Relaxed structures: Fm-3m Li2Se(110) on F-43m AlSb(110)

1 cell of Li2Se(110) on 1 of AlSb(110), with [1-10] along [1-10]; the film is strained by +3.5% and +3.5% in the plane and −1.3% along its normal. The learned potential PET-MAD placed the film on the substrate, for up to three pairs of terminations. DFT then relaxed up to 6 Å on each side of the interface, with the rest of the substrate held and the rest of the film rigid, and the same atoms of each slab alone.

The interface (11 Al, 18 Li, 11 Sb and 9 Se atoms), relaxed in r2SCAN+rVV10:
49
Lattice="4.3594 0 0 0 6.1652 0 0 0 53.76" pbc="T T F"
Sb 2.175 1.735 6.537
Al 4.353 0.486 7.347
Al 2.182 3.056 8.864
Sb 0.002 4.606 9.003
Sb 2.181 1.57 11.117
Al 4.359 0.02 11.163
Al 2.18 3.083 13.32
Sb 0 4.624 13.32
Al 0 0 15.499
Sb 2.18 1.541 15.499
Al 2.18 3.083 17.679
Sb 0 4.624 17.679
Al 0 0 19.859
Sb 2.18 1.541 19.859
Al 2.18 3.083 22.039
Sb 0 4.624 22.039
Sb 2.181 1.524 24.194
Al 0.002 6.152 24.227
Al 2.183 3.072 26.347
Sb 0.003 4.603 26.414
Al 0.005 0.095 28.504
Sb 2.184 1.638 28.559
Li 2.187 3.496 30.595
Se 0.007 5.099 30.751
Li 2.187 0.358 30.924
Li 0.008 0.535 32.832
Li 0.008 3.518 32.817
Se 2.188 2.039 32.851
Li 2.188 0.47 34.899
Li 2.188 3.587 34.901
Se 0.009 5.109 34.889
Li 0.01 0.498 36.978
Se 2.188 2.025 36.978
Li 0.007 3.553 36.976
Li 2.187 0.471 39.053
Li 2.19 3.58 39.055
Se 0.009 5.108 39.055
Li 0.01 0.498 41.133
Se 2.188 2.025 41.132
Li 0.007 3.553 41.131
Li 2.19 0.465 43.194
Li 2.19 3.587 43.196
Se 0.01 5.108 43.174
Li 0.013 0.485 45.256
Se 2.191 2.025 45.307
Li 0.009 3.566 45.255
Li 2.193 0.265 47.166
Li 2.194 3.785 47.169
Se 0.015 5.107 47.271

The strained slab of Fm-3m Li2Se(110) alone (18 Li and 9 Se atoms), relaxed in r2SCAN+rVV10:
27
Lattice="4.3594 0 0 0 6.1652 0 0 0 30.24" pbc="T T F"
Se 0.014 5.1 6.874
Li 2.193 0.277 6.97
Li 2.193 3.757 6.968
Li 0.013 0.477 8.898
Se 2.193 2.017 8.853
Li 0.012 3.558 8.898
Li 2.191 0.458 10.97
Li 2.191 3.576 10.97
Se 0.011 5.1 10.989
Li 0.011 0.489 13.043
Se 2.189 2.017 13.043
Li 0.007 3.545 13.042
Li 2.187 0.462 15.119
Li 2.191 3.572 15.121
Se 0.009 5.099 15.12
Li 0.011 0.489 17.198
Se 2.189 2.017 17.197
Li 0.007 3.545 17.196
Se 0.011 5.099 19.239
Li 2.19 0.457 19.26
Li 2.191 3.579 19.262
Li 0.013 0.477 21.321
Li 0.009 3.557 21.32
Se 2.192 2.017 21.372
Li 2.194 0.257 23.231
Li 2.195 3.776 23.235
Se 0.016 5.099 23.336
